Relaxed point defects in Sc2Ge2O7 (C2/m)

Each is one defect in a periodic cell, named by the atoms that it adds and removes. Nearby atoms may have rearranged, and its site needn't be the most stable one. Unless it was free, the lattice is the bulk crystal's, which may come from another functional.

One interstitial Se atom (Ge12O42Sc12Se), relaxed in r2SCAN with the lattice free:
67
Lattice="0.0536 8.6897 -0.0079 -2.1374 -0.0223 9.6894 6.6199 -13.0082 14.5259" pbc="T T T"
O 0.55 4.383 1.285
O -0.437 0.147 2.697
Ge 1.024 4.518 2.956
O 0.479 5.989 3.729
O 0.971 3.037 3.891
O 0.213 1.355 5.743
O 0.491 -1.622 5.862
O 2.487 0.002 6.091
O -0.807 4.369 6.139
Ge 0.106 -0.127 6.677
O 1.652 3.988 7.006
Ge 3.429 -0.188 7.564
Ge 0.072 4.298 7.667
O 0.731 -0.047 8.314
O 3.35 1.242 8.543
O -0.217 2.812 8.539
O 3.057 -1.548 8.617
O -0.049 5.71 8.694
Sc 1.1 1.584 9.488
Sc 1.158 -1.631 9.649
Sc -2.036 2.642 9.588
Sc 4.428 -2.702 9.734
Sc -2.054 5.955 9.663
O 2.31 -5.471 9.759
O -0.824 -1.419 10.638
O -0.748 1.417 10.629
O 2.484 -2.696 10.848
O 1.553 -0.029 10.932
O 4.713 -4.343 10.962
Se 2.187 -5.909 11.525
Ge -1.02 0.018 11.63
Ge 2.125 -3.677 12.225
O 3.936 -0.118 12.346
Ge 2.214 -0.025 12.585
O 0.487 -3.462 12.828
O -0.056 0.007 13.121
O 5.891 -2.971 13.278
O 5.34 -5.759 13.522
O 3.209 -3.944 13.552
O 2.045 -1.491 13.55
O 2.09 1.416 13.643
Sc 0.011 -1.796 14.313
Sc 3.466 -5.874 14.569
Sc 0.137 1.672 14.567
Sc 3.241 -2.439 14.968
O 4.92 -10.133 15.477
O 1.53 -5.743 15.474
O 4.708 -7.234 15.55
O 1.297 -2.855 15.62
O 3.793 -4.263 15.907
Ge 4.496 -8.722 16.451
Ge 1.134 -4.362 16.494
O 2.861 -0.597 16.507
Ge 4.529 -4.31 17.486
O 2.002 -4.293 18.003
O 5.134 -8.701 18.066
O 4.195 -5.783 18.367
O 4.213 -2.873 18.435
Sc 2.239 -6.004 19.253
Sc 5.512 -10.296 19.374
Sc 5.475 -6.902 19.543
O 3.57 -10.099 20.349
O 3.475 -7.255 20.367
O 5.087 -4.979 21.31
Ge 3.322 -8.684 21.364
Ge 3.586 -4.461 22.094
O 4.249 -8.629 22.874
